Relaxed crystal structures

LaRhGeO (P4/nmm), relaxed in r2SCAN:
{"group": "P4/nmm", "origin": 2, "cell": {"a": 4.129, "c": 8.727}, "sites": [["La", "2c", 0.25, 0.25, 0.3624], ["Rh", "2a", 0.75, 0.25, 0], ["Ge", "2c", 0.25, 0.25, 0.852], ["O", "2b", 0.75, 0.25, 0.5]]}

LaAgBi2 (P4/nmm), relaxed in r2SCAN:
{"group": "P4/nmm", "origin": 2, "cell": {"a": 4.616, "c": 10.74}, "sites": [["La", "2c", 0.25, 0.25, 0.2532], ["Ag", "2a", 0.75, 0.25, 0], ["Bi", "2c", 0.25, 0.25, 0.8256], ["Bi", "2b", 0.75, 0.25, 0.5]]}

LaAuBi2 (P4/nmm), relaxed in PBE:
{"group": "P4/nmm", "origin": 2, "cell": {"a": 4.751, "c": 10.08}, "sites": [["La", "2c", 0.25, 0.25, 0.2328], ["Au", "2a", 0.75, 0.25, 0], ["Bi", "2c", 0.25, 0.25, 0.8144], ["Bi", "2b", 0.75, 0.25, 0.5]]}

LaHgBi2 (P4/nmm), relaxed in r2SCAN:
{"group": "P4/nmm", "origin": 2, "cell": {"a": 4.74, "c": 10.644}, "sites": [["La", "2c", 0.25, 0.25, 0.2506], ["Hg", "2a", 0.75, 0.25, 0], ["Bi", "2c", 0.25, 0.25, 0.7852], ["Bi", "2b", 0.75, 0.25, 0.5]]}

LaAuPb2 (P4/nmm), relaxed in PBE:
{"group": "P4/nmm", "origin": 2, "cell": {"a": 4.907, "c": 9.462}, "sites": [["La", "2c", 0.25, 0.25, 0.2108], ["Au", "2a", 0.75, 0.25, 0], ["Pb", "2c", 0.25, 0.25, 0.7897], ["Pb", "2b", 0.75, 0.25, 0.5]]}

LaAuPb2 (P4/nmm), relaxed in r2SCAN:
{"group": "P4/nmm", "origin": 2, "cell": {"a": 4.807, "c": 9.645}, "sites": [["La", "2c", 0.25, 0.25, 0.2179], ["Au", "2a", 0.75, 0.25, 0], ["Pb", "2c", 0.25, 0.25, 0.7989], ["Pb", "2b", 0.75, 0.25, 0.5]]}

LaAgPb2 (P4/nmm), relaxed in r2SCAN:
{"group": "P4/nmm", "origin": 2, "cell": {"a": 4.712, "c": 10.061}, "sites": [["La", "2c", 0.25, 0.25, 0.2355], ["Ag", "2a", 0.75, 0.25, 0], ["Pb", "2c", 0.25, 0.25, 0.817], ["Pb", "2b", 0.75, 0.25, 0.5]]}
